Relaxed structures from a DFT study of interstitial F at the coincidence interface of Al3Sc(111) with O-terminated α-quartz SiO2(0001)

They can include metastable forms and reference structures, such as a clean host or a free molecule. Learned potentials proposed many of the starting structures, and made any amorphous part.

A slab (Al60FO48Sc20Si20, net moment 0.6 μB), relaxed in r2SCAN with the first 24 atoms held:
149
Lattice="8.6688 5.0049 0 -8.6688 5.0049 0 0 0 38.53" pbc="T T F"
Si -1.861 3.516 15.063
Si -6.321 6.066 15.087
Si 2.376 6.011 15.206
Si -1.43 8.113 15.268
O 2.099 2.583 15.479
O -2.145 4.993 15.578
O 1.904 7.372 15.944
O 7.324 4.431 16.205
O -1.459 2.54 16.318
O -6.461 5.19 16.513
O -0.917 7.055 16.489
O 2.559 5.065 16.567
Al 2.22 3.282 17.142
Al -2.137 5.674 17.226
Al 2.312 8.431 17.369
Sc 6.624 5.895 17.591
Al -0.446 3.307 17.721
Sc 0.767 5.935 17.681
Al -0.732 8.459 17.805
Al 0.95 0.931 17.948
Al -3.807 3.241 17.94
Al 5.022 3.236 17.925
Al 3.835 5.717 17.895
Sc -4.898 5.806 17.953
F 1.231 5.045 6.118
O 5.638 6.554 6.6
O -3.532 6.865 6.565
O 0.045 4.483 6.723
O 1.111 9.025 6.742
O 3.055 3.217 7.604
O 6.437 5.589 7.618
O 1.813 7.989 7.764
O 1.755 2.619 7.928
Si -4.341 7.147 7.889
Si 0.686 3.868 8.119
Si 5.19 6.485 8.152
Si 0.652 8.996 8.293
O 3.835 5.801 8.62
O -5.014 5.872 8.653
O -0.764 8.424 8.748
O -0.586 3.227 8.858
O 1.33 5.02 9.038
O -3.379 7.857 9.018
O -3.154 2.686 9.17
O -7.544 5.14 9.327
Si 2.681 5.562 9.707
Si -2.032 8.304 9.732
Si -6.072 5.639 9.823
Si -1.805 3.191 9.901
O 2.297 6.962 10.432
O -2.1 4.645 10.531
O 6.364 4.739 10.456
O 2.431 1.946 10.765
O -5.48 4.463 10.78
O 3.216 4.51 10.832
O -1.625 7.241 10.896
O -1.44 2.154 11.101
Si 2.839 8.069 11.463
Si 6.978 5.657 11.63
Si -1.712 5.796 11.584
Si 2.832 3.196 11.685
O 8.362 4.993 12.123
O -0.278 5.435 12.246
O 4.166 7.496 12.182
O 1.549 3.541 12.603
O 1.709 8.295 12.605
O 4.072 2.822 12.673
O -2.829 5.853 12.768
O 5.953 5.718 12.908
Si 0.577 9.246 13.225
Si 0.438 4.451 13.3
Si 4.843 6.768 13.433
Si -3.775 6.822 13.635
O -0.647 3.485 13.999
O -7.417 5.4 14.13
O -0.363 8.248 14.092
O 3.713 6 14.333
O -3.18 2.863 14.408
O 1.115 5.397 14.443
O -4.817 5.903 14.498
O -2.872 7.716 14.681
Sc -2.069 4.223 19.995
Al 2.33 6.654 20.022
Sc 0.826 9.113 20.046
Al -0.65 1.692 20.105
Al 0.844 4.216 20.102
Al 6.563 4.192 20.079
Al -0.626 6.667 20.101
Al 2.266 1.636 20.179
Al -4.955 4.17 20.239
Al -3.532 6.698 20.223
Al 5.188 6.651 20.173
Sc 3.682 4.128 20.252
Al -2.069 2.507 22.466
Sc 0.821 2.508 22.484
Al 3.711 2.48 22.539
Al -6.419 4.991 22.503
Al -3.507 4.983 22.506
Al -0.634 5.007 22.459
Al 2.239 5.01 22.502
Al 5.155 5.01 22.532
Al 8.045 5.012 22.474
Sc -2.064 7.524 22.487
Al 0.813 7.501 22.473
Sc 3.694 7.483 22.51
Al 0.812 0.84 24.848
Sc 0.812 5.846 24.848
Al -0.625 8.346 24.849
Al -3.523 3.337 24.856
Al -0.628 3.34 24.851
Al 2.249 3.338 24.87
Al 5.154 3.336 24.866
Sc -4.97 5.834 24.871
Al -2.073 5.849 24.855
Al 3.7 5.841 24.875
Sc 6.595 5.843 24.854
Al 2.254 8.338 24.864
Al -0.636 1.678 27.219
Al 2.256 1.672 27.231
Al -4.972 4.175 27.229
Sc -2.08 4.175 27.187
Al 0.802 4.186 27.244
Sc 3.694 4.172 27.231
Al 6.593 4.177 27.219
Al -3.521 6.678 27.217
Al -0.63 6.67 27.239
Al 2.244 6.669 27.249
Al 5.143 6.675 27.227
Sc 0.811 9.179 27.219
Sc 0.811 2.468 29.589
Al 3.702 2.514 29.591
Al -2.055 2.559 29.569
Al -6.434 4.95 29.624
Al -3.474 5.007 29.571
Al 5.079 5.025 29.625
Al 8.039 5.014 29.587
Sc -2.117 7.544 29.583
Sc 3.719 7.526 29.602
Al -0.622 5.02 29.67
Al 2.181 5.008 29.723
Al 0.768 7.461 29.722
Al 2.403 3.298 31.938
Sc -4.876 5.787 31.87
Sc 6.578 5.955 31.867
Al -0.6 8.503 31.929
Al 0.892 0.734 32.028
Al 5.088 3.473 32.03
Al 3.594 5.776 31.954
Al 2.139 8.305 31.951

A slab (Al60FO48Sc20Si20, net moment 1.6 μB), relaxed in r2SCAN with the first 24 atoms held:
149
Lattice="8.6688 5.0049 0 -8.6688 5.0049 0 0 0 38.53" pbc="T T F"
Si -1.861 3.516 15.063
Si -6.321 6.066 15.087
Si 2.376 6.011 15.206
Si -1.43 8.113 15.268
O 2.099 2.583 15.479
O -2.145 4.993 15.578
O 1.904 7.372 15.944
O 7.324 4.431 16.205
O -1.459 2.54 16.318
O -6.461 5.19 16.513
O -0.917 7.055 16.489
O 2.559 5.065 16.567
Al 2.22 3.282 17.142
Al -2.137 5.674 17.226
Al 2.312 8.431 17.369
Sc 6.624 5.895 17.591
Al -0.446 3.307 17.721
Sc 0.767 5.935 17.681
Al -0.732 8.459 17.805
Al 0.95 0.931 17.948
Al -3.807 3.241 17.94
Al 5.022 3.236 17.925
Al 3.835 5.717 17.895
Sc -4.898 5.806 17.953
O -3.625 6.889 6.497
O 5.611 6.522 6.591
O 0.319 4.589 6.687
O 1.133 9.072 6.747
O 3.015 3.186 7.558
O 6.408 5.556 7.608
O 1.835 8.014 7.745
Si -4.37 7.159 7.884
O 1.748 2.621 8.003
Si 0.679 3.916 8.087
Si 5.177 6.472 8.148
Si 0.675 9.01 8.296
O 3.817 5.802 8.624
O -4.994 5.879 8.666
O -0.74 8.432 8.747
O -0.552 3.215 8.881
O -3.35 7.869 8.941
O 1.303 5.028 9.096
O -3.139 2.671 9.158
O -7.522 5.137 9.35
Si 2.666 5.577 9.722
Si -2.021 8.302 9.709
Si -6.055 5.649 9.84
Si -1.786 3.173 9.89
O 2.303 6.988 10.438
O -2.106 4.618 10.54
O 6.357 4.719 10.455
O 2.458 1.957 10.777
O -5.456 4.479 10.8
O 3.225 4.531 10.847
O -1.648 7.218 10.861
O -1.448 2.135 11.102
Si 2.853 8.082 11.474
Si 6.972 5.641 11.628
Si -1.724 5.784 11.573
Si 2.834 3.216 11.694
O 8.357 4.976 12.12
O 4.176 7.495 12.187
O -0.291 5.449 12.254
O 1.54 3.552 12.6
O 1.725 8.306 12.62
O 4.067 2.843 12.694
O -2.841 5.861 12.758
O 5.951 5.702 12.911
Si 0.579 9.247 13.228
Si 0.431 4.46 13.298
Si 4.848 6.76 13.435
Si -3.779 6.827 13.635
O -0.648 3.489 14
O -7.425 5.407 14.133
O -0.358 8.246 14.097
O 3.714 5.997 14.337
O -3.177 2.853 14.414
O 1.112 5.399 14.446
O -4.817 5.903 14.5
O -2.872 7.712 14.687
Sc -2.068 4.222 19.996
Al 2.332 6.654 20.022
Sc 0.826 9.113 20.046
Al -0.65 1.692 20.105
Al 0.845 4.215 20.101
Al 6.564 4.191 20.079
Al -0.625 6.666 20.102
Al 2.266 1.637 20.179
Al -4.954 4.169 20.238
Al 5.189 6.65 20.173
Al -3.531 6.697 20.223
Sc 3.683 4.128 20.253
Al -2.067 2.506 22.466
Sc 0.821 2.509 22.485
Al 3.712 2.479 22.541
Al -6.418 4.991 22.504
Al -3.507 4.982 22.506
Al -0.633 5.006 22.458
Al 2.241 5.009 22.501
Al 5.157 5.009 22.532
Al 8.047 5.012 22.475
Sc -2.063 7.523 22.485
Al 0.814 7.5 22.471
Sc 3.696 7.481 22.51
Al 0.813 0.841 24.848
Al -2.072 5.842 24.849
Sc 0.814 5.844 24.844
Al -0.622 8.347 24.844
Al -3.524 3.334 24.858
Al -0.627 3.339 24.853
Al 2.249 3.339 24.876
Al 5.152 3.337 24.863
Sc -4.972 5.832 24.873
Al 3.703 5.839 24.877
Sc 6.598 5.844 24.855
Al 2.255 8.336 24.86
Al -0.633 1.685 27.236
Al 2.25 1.674 27.235
Al -4.973 4.17 27.227
Sc -2.083 4.172 27.191
Sc 3.703 4.172 27.245
Al 6.596 4.182 27.208
Al -3.525 6.67 27.204
Al -0.623 6.66 27.218
Al 2.249 6.669 27.235
Al 5.15 6.672 27.234
Sc 0.809 9.181 27.215
Al 0.806 4.185 27.254
Sc -2.102 7.517 29.512
Al -2.052 2.544 29.61
Sc 0.827 2.481 29.625
Al 3.719 2.483 29.595
Al -6.451 4.948 29.625
Al -3.481 4.986 29.57
Al 8.025 5.019 29.595
Sc 3.703 7.521 29.588
Al -0.625 5.015 29.665
Al 2.178 5.021 29.699
Al 5.065 5.016 29.677
Al 0.763 7.454 29.687
Al 5.149 3.3 31.907
Sc -4.908 5.735 31.877
Sc 6.534 5.901 31.945
Al 2.107 8.263 31.915
Al -0.615 8.444 31.884
Al 0.867 0.699 32.024
Al 2.485 3.336 31.989
Al 3.572 5.84 32.027
F 4.931 6.381 33.154
